Relaxed structures from a DFT study of these cases:
- the reaction O-H* + Si(nPr)(OMe)3 → O-Si(nPr)(OMe)2* + MeOH (Si(nPr)(OMe)3 = trimethoxy(propyl)silane) on TiN(111), with a full layer of O in the places of the next N, and H on one O in three
- trimethoxy(propyl)silane adsorbed on TiN(111), with a full layer of O in the places of the next N, and H on one O in three

They can include metastable forms and reference structures, such as a clean host or a free molecule. Learned potentials proposed many of the starting structures, and made any amorphous part.

A slab (C5H16N36O26SiTi48), relaxed in r2SCAN+rVV10 with the first 48 atoms held:
132
Lattice="10.3475 0 0 -5.1737 8.9612 0 0 0 32.5" pbc="T T F"
O 1.725 0 6
O 6.898 0 6
O -0.862 1.494 6
O 4.311 1.494 6
O 1.725 2.987 6
O 6.898 2.987 6
O -0.862 4.481 6
O 4.311 4.481 6
O -3.449 5.974 6
O 1.725 5.974 6
O -0.862 7.468 6
O 4.312 7.468 6
Ti 3.449 0 6.95
Ti 8.623 0 6.95
Ti 0.862 1.494 6.95
Ti 6.036 1.494 6.95
Ti -1.725 2.987 6.95
Ti 3.449 2.987 6.95
Ti 0.862 4.481 6.95
Ti 6.036 4.481 6.95
Ti -1.725 5.974 6.95
Ti 3.449 5.974 6.95
Ti -4.311 7.468 6.95
Ti 0.862 7.468 6.95
N 0 0 8.17
N 5.174 0 8.17
N 2.587 1.494 8.17
N 7.761 1.494 8.17
N 0 2.987 8.17
N 5.174 2.987 8.17
N -2.587 4.481 8.17
N 2.587 4.481 8.17
N 0 5.974 8.17
N 5.174 5.974 8.17
N -2.587 7.468 8.17
N 2.587 7.468 8.17
Ti 1.725 0 9.389
Ti 6.898 0 9.389
Ti -0.862 1.494 9.389
Ti 4.311 1.494 9.389
Ti 1.725 2.987 9.389
Ti 6.898 2.987 9.389
Ti -0.862 4.481 9.389
Ti 4.311 4.481 9.389
Ti -3.449 5.974 9.389
Ti 1.725 5.974 9.389
Ti -0.862 7.468 9.389
Ti 4.312 7.468 9.389
N 0.864 1.499 10.612
N 6.038 1.491 10.612
N -1.718 2.986 10.612
N 3.455 2.986 10.612
N 0.863 4.48 10.616
N 6.031 4.479 10.612
N -1.731 5.977 10.612
N 3.446 5.975 10.611
N 0.861 7.463 10.611
N 6.034 7.469 10.61
N -1.727 8.957 10.613
N 3.447 8.959 10.61
Ti -0.005 0.009 11.835
Ti 5.174 0 11.834
Ti 2.59 1.494 11.844
Ti 7.762 1.501 11.819
Ti 5.188 2.972 11.844
Ti 2.591 4.469 11.829
Ti 7.759 4.472 11.842
Ti -0.017 5.972 11.83
Ti 5.172 5.975 11.834
Ti -2.599 7.467 11.837
Ti 2.581 7.472 11.85
Ti 0.001 2.988 11.854
N 4.302 7.453 13.05
N 4.309 1.509 13.056
N 9.479 1.488 13.072
N 1.711 2.986 13.074
N 6.887 2.986 13.061
N -0.853 4.473 13.057
N 4.307 4.481 13.073
N -3.437 5.987 13.064
N 1.726 5.977 13.064
N -0.859 7.467 13.075
N -3.44 8.949 13.066
N 1.727 8.954 13.058
Ti 3.498 0.06 14.245
Ti 6.015 1.438 14.19
Ti 8.587 3.021 14.191
Ti 6.066 4.548 14.238
Ti 5.964 7.474 14.241
Ti 3.486 8.911 14.238
Ti 0.906 1.429 14.253
Ti 3.373 2.997 14.264
Ti 0.901 4.539 14.258
Ti -1.692 5.898 14.251
Ti 3.455 5.976 14.323
Ti 0.852 7.46 14.32
O -0.005 0.009 15.262
O 2.593 1.486 15.268
O 5.182 2.996 15.347
O 2.592 4.487 15.267
O 7.753 4.468 15.268
O -0.009 5.978 15.272
O 5.174 5.974 15.265
O 2.577 7.468 15.252
O 0.009 8.959 15.28
O -0.002 2.983 15.36
O -2.591 7.467 15.384
O 7.76 1.472 15.49
H -0.259 2.918 16.304
H 5.423 2.898 16.293
H -2.61 7.484 16.346
Si 7.731 1.523 17.149
H 4.261 7.658 17.095
H 4.886 0.618 17.594
O 6.279 2.171 17.612
O -1.476 2.633 17.57
H 1.955 8.228 17.705
H 0.384 0.691 17.783
H -2.459 4.456 17.766
C 4.077 8.089 18.078
C 2.763 8.882 18.051
C 5.197 1.453 18.225
H 4.365 2.148 18.333
C -1.72 3.848 18.288
H -0.777 4.392 18.338
C -5.052 8.89 18.518
H -4.186 8.233 18.639
H 3.936 7.243 18.759
H 7.676 0.199 19.085
H 5.492 1.092 19.212
H -2.065 3.627 19.3
H -0.048 0.429 19.477

A slab (C5H16N36O26SiTi48), relaxed in r2SCAN+rVV10 with the first 48 atoms held:
132
Lattice="10.3475 0 0 -5.1737 8.9612 0 0 0 32.5" pbc="T T F"
O 1.725 0 6
O 6.898 0 6
O -0.862 1.494 6
O 4.312 1.494 6
O 1.725 2.987 6
O 6.898 2.987 6
O -0.862 4.481 6
O 4.312 4.481 6
O -3.449 5.974 6
O 1.725 5.974 6
O -0.862 7.468 6
O 4.312 7.468 6
Ti 3.449 0 6.95
Ti 8.623 0 6.95
Ti 0.862 1.494 6.95
Ti 6.036 1.494 6.95
Ti -1.725 2.987 6.95
Ti 3.449 2.987 6.95
Ti 0.862 4.481 6.95
Ti 6.036 4.481 6.95
Ti -1.725 5.974 6.95
Ti 3.449 5.974 6.95
Ti -4.312 7.468 6.95
Ti 0.862 7.468 6.95
N 0 0 8.169
N 5.174 0 8.169
N 2.587 1.494 8.169
N 7.761 1.494 8.169
N 0 2.987 8.169
N 5.174 2.987 8.169
N -2.587 4.481 8.169
N 2.587 4.481 8.169
N 0 5.974 8.169
N 5.174 5.974 8.169
N -2.587 7.468 8.169
N 2.587 7.468 8.169
Ti 1.725 0 9.389
Ti 6.898 0 9.389
Ti -0.862 1.494 9.389
Ti 4.312 1.494 9.389
Ti 1.725 2.987 9.389
Ti 6.898 2.987 9.389
Ti -0.862 4.481 9.389
Ti 4.312 4.481 9.389
Ti -3.449 5.974 9.389
Ti 1.725 5.974 9.389
Ti -0.862 7.468 9.389
Ti 4.312 7.468 9.389
N 0.865 1.499 10.613
N 6.038 1.492 10.611
N -1.719 2.986 10.613
N 3.455 2.986 10.613
N 0.862 4.479 10.616
N 6.032 4.479 10.612
N -1.731 5.977 10.612
N 3.446 5.974 10.611
N -4.313 7.47 10.611
N 0.861 7.463 10.611
N -1.727 8.957 10.614
N 3.447 8.959 10.61
Ti -0.005 0.01 11.836
Ti 5.174 0.001 11.835
Ti 2.59 1.494 11.847
Ti 7.763 1.5 11.819
Ti 5.188 2.973 11.845
Ti 2.59 4.468 11.83
Ti 7.759 4.473 11.842
Ti -0.017 5.972 11.831
Ti 5.172 5.975 11.833
Ti -2.598 7.467 11.839
Ti 2.581 7.472 11.849
Ti 0 2.988 11.858
N 4.303 7.453 13.049
N 4.308 1.509 13.057
N 9.478 1.489 13.075
N 1.71 2.985 13.076
N 6.888 2.986 13.061
N -0.853 4.472 13.06
N 4.307 4.482 13.072
N -3.437 5.988 13.064
N 1.726 5.975 13.064
N -0.859 7.468 13.075
N -3.44 8.95 13.067
N 1.727 8.955 13.057
Ti 3.5 0.06 14.247
Ti 6.012 1.437 14.19
Ti 8.585 3.023 14.199
Ti 6.068 4.551 14.237
Ti 5.965 7.473 14.241
Ti 3.487 8.91 14.236
Ti 0.906 1.429 14.256
Ti 3.372 2.997 14.266
Ti 0.901 4.54 14.262
Ti -1.69 5.897 14.254
Ti 3.456 5.975 14.322
Ti 0.851 7.461 14.311
O 2.581 7.465 15.247
O -0.004 0.007 15.263
O 5.185 -0.001 15.284
O 2.593 1.487 15.27
O 5.183 3.001 15.342
O 2.593 4.488 15.271
O 7.752 4.469 15.267
O -0.006 5.981 15.272
O 5.173 5.974 15.264
O -0.009 2.981 15.366
O -2.589 7.464 15.382
O 7.748 1.467 15.498
H -0.251 2.89 16.31
H 5.451 2.929 16.284
H -2.596 7.454 16.345
Si 7.661 1.451 17.149
H 4.344 8.015 17.131
H 1.765 8.133 17.437
O 6.284 2.25 17.613
O 8.933 2.4 17.594
H 4.884 0.7 17.72
H 3.019 6.024 17.786
C 2.49 8.756 17.973
C 3.823 8.004 18.087
C 5.153 1.622 18.239
H 4.316 2.318 18.177
C 3.619 6.56 18.526
H 4.573 6.036 18.618
H 4.474 8.529 18.795
C -1.301 2.946 18.906
H -0.386 3.535 18.946
H 2.069 8.903 18.978
H 8.193 3.592 19.125
H 5.371 1.417 19.288
H 3.103 6.503 19.49
H -1.243 2.151 19.656

A slab (C6H20N36O27SiTi48), relaxed in r2SCAN+rVV10 with the first 48 atoms held:
138
Lattice="10.3475 0 0 -5.1737 8.9612 0 0 0 32.5" pbc="T T F"
O 1.725 0 6
O 6.898 0 6
O -0.862 1.494 6
O 4.312 1.494 6
O 1.725 2.987 6
O 6.898 2.987 6
O -0.862 4.481 6
O 4.312 4.481 6
O -3.449 5.974 6
O 1.725 5.974 6
O -0.862 7.468 6
O 4.312 7.468 6
Ti 3.449 0 6.95
Ti 8.623 0 6.95
Ti 0.862 1.494 6.95
Ti 6.036 1.494 6.95
Ti -1.725 2.987 6.95
Ti 3.449 2.987 6.95
Ti 0.862 4.481 6.95
Ti 6.036 4.481 6.95
Ti -1.725 5.974 6.95
Ti 3.449 5.974 6.95
Ti -4.312 7.468 6.95
Ti 0.862 7.468 6.95
N 0 0 8.17
N 5.174 0 8.17
N 2.587 1.494 8.17
N 7.761 1.494 8.17
N 0 2.987 8.17
N 5.174 2.987 8.17
N -2.587 4.481 8.17
N 2.587 4.481 8.17
N 0 5.974 8.17
N 5.174 5.974 8.17
N -2.587 7.468 8.17
N 2.587 7.468 8.17
Ti 1.725 0 9.389
Ti 6.898 0 9.389
Ti -0.862 1.494 9.389
Ti 4.312 1.494 9.389
Ti 1.725 2.987 9.389
Ti 6.898 2.987 9.389
Ti -0.862 4.481 9.389
Ti 4.312 4.481 9.389
Ti -3.449 5.974 9.389
Ti 1.725 5.974 9.389
Ti -0.862 7.468 9.389
Ti 4.312 7.468 9.389
N 0.858 1.497 10.61
N 6.034 1.497 10.612
N -1.722 2.988 10.615
N 3.455 2.988 10.611
N 0.859 4.477 10.614
N 6.036 4.477 10.614
N -1.726 5.975 10.614
N 3.447 5.978 10.613
N -4.307 7.466 10.611
N 0.865 7.465 10.613
N -1.726 8.955 10.61
N 3.445 8.957 10.611
Ti 5.174 -0.001 11.831
Ti 2.587 1.493 11.821
Ti 7.759 1.492 11.835
Ti 5.175 2.989 11.849
Ti -2.585 4.481 11.844
Ti 2.588 4.481 11.831
Ti -0.002 5.971 11.841
Ti 5.173 5.974 11.836
Ti -2.587 7.464 11.85
Ti 5.169 8.959 11.825
Ti 0 2.987 11.851
Ti 2.585 7.467 11.85
N -0.863 1.503 13.063
N 4.319 1.504 13.059
N 1.712 2.989 13.059
N 6.891 2.987 13.073
N -0.859 4.472 13.081
N 4.319 4.468 13.066
N -3.439 5.983 13.072
N 1.729 5.979 13.07
N -0.877 7.463 13.067
N 4.297 7.465 13.066
N -3.446 8.948 13.051
N 1.729 8.948 13.066
Ti 3.486 0.06 14.231
Ti 8.665 0.064 14.244
Ti 0.894 1.424 14.225
Ti 6.078 1.422 14.247
Ti 3.367 2.98 14.235
Ti 3.486 5.896 14.248
Ti 0.779 7.471 14.244
Ti 5.964 7.463 14.242
Ti 8.551 2.987 14.269
Ti 0.895 4.544 14.264
Ti 6.075 4.551 14.251
Ti -1.689 5.912 14.28
O 5.165 0.005 15.269
O 2.572 1.482 15.251
O 7.759 1.484 15.276
O 2.59 4.469 15.275
O 7.755 4.477 15.282
O 0.006 5.976 15.274
O 5.168 5.974 15.273
O 5.172 8.959 15.268
O 0.024 2.973 15.375
O 5.172 2.985 15.369
O -2.593 7.498 15.373
O 2.583 7.463 15.383
H 0.208 2.796 16.322
H 5.172 2.989 16.333
H 2.539 7.438 16.344
H -2.666 7.757 16.317
H 9.189 0.779 17.368
H 3.979 1.312 17.395
H 3.085 2.816 17.389
H 5.273 7.498 17.515
O 0.522 1.897 17.847
O -3.262 8.46 17.839
C 3.365 1.968 18.023
H -3.726 6.471 18.023
C -0.829 1.496 18.121
H 8.885 2.382 18.059
H 6.094 2.49 18.189
H 5.226 4.039 18.16
C -4.21 7.436 18.179
Si 1.815 1.036 18.416
C 5.459 3.164 18.777
H 9.436 1.062 19.121
C 4.183 2.457 19.224
H 5.833 7.527 19.223
H 6.056 3.515 19.622
H 3.586 3.144 19.832
H 4.437 1.615 19.875
O 1.556 0.81 20.022
H 0.777 2.717 20.385
C 1.154 1.836 20.914
H 1.996 2.137 21.541
H 0.359 1.453 21.558
